Relaxed structures from a DFT study of a free-standing (100) film of 6 cation layers cut from antipolar orthorhombic (Pbca) HfO2; indexed on a 10.0 × 5.2 × 5.0 Å cell, with 2 HCl taken up on each face per 26 Å² cell

They can include metastable forms, forms that only their symmetry keeps from distorting, and reference structures, such as a clean host or a free molecule. Many lattices were held, and may come from another functional. Learned potentials proposed many of the starting structures, and made any amorphous part.

A film (4 Cl, 4 H, 12 Hf and 24 O atoms), relaxed in r2SCAN+rVV10:
44
Lattice="5.0416 0 0 0 5.2154 0 0 0 30.8" pbc="T T F"
Cl 1.671 0.332 6.982
Cl 4.192 2.286 6.982
H 1.553 2.904 7.617
H 4.074 4.931 7.617
O 1.74 3.126 8.541
O 4.261 4.708 8.541
Hf 3.748 2.784 9.279
Hf 1.227 5.05 9.279
O 2.541 1.22 10.187
O 0.02 1.399 10.187
O 0.007 3.884 10.654
O 2.528 3.95 10.654
Hf 3.817 0.182 11.565
Hf 1.296 2.437 11.566
O 0.663 0.655 12.5
O 3.184 1.963 12.5
O 0.658 3.262 13.314
O 3.178 4.572 13.314
Hf 3.812 2.795 14.251
Hf 1.291 5.04 14.251
O 5.034 1.249 15.167
O 2.513 1.37 15.167
O 2.536 3.857 15.633
O 0.016 3.978 15.633
Hf 3.758 0.187 16.55
Hf 1.238 2.432 16.549
O 1.871 0.655 17.487
O 4.392 1.964 17.486
O 1.866 3.263 18.3
O 4.386 4.571 18.3
Hf 3.754 2.789 19.235
Hf 1.233 5.045 19.234
O 0.001 1.343 20.146
O 2.522 1.276 20.146
O 5.029 3.827 20.614
O 2.508 4.007 20.613
Hf 3.822 0.176 21.521
Hf 1.301 2.442 21.522
O 0.788 0.519 22.259
O 3.309 2.1 22.259
H 0.976 0.296 23.183
H 3.497 2.323 23.183
Cl 0.856 2.94 23.818
Cl 3.377 4.894 23.817
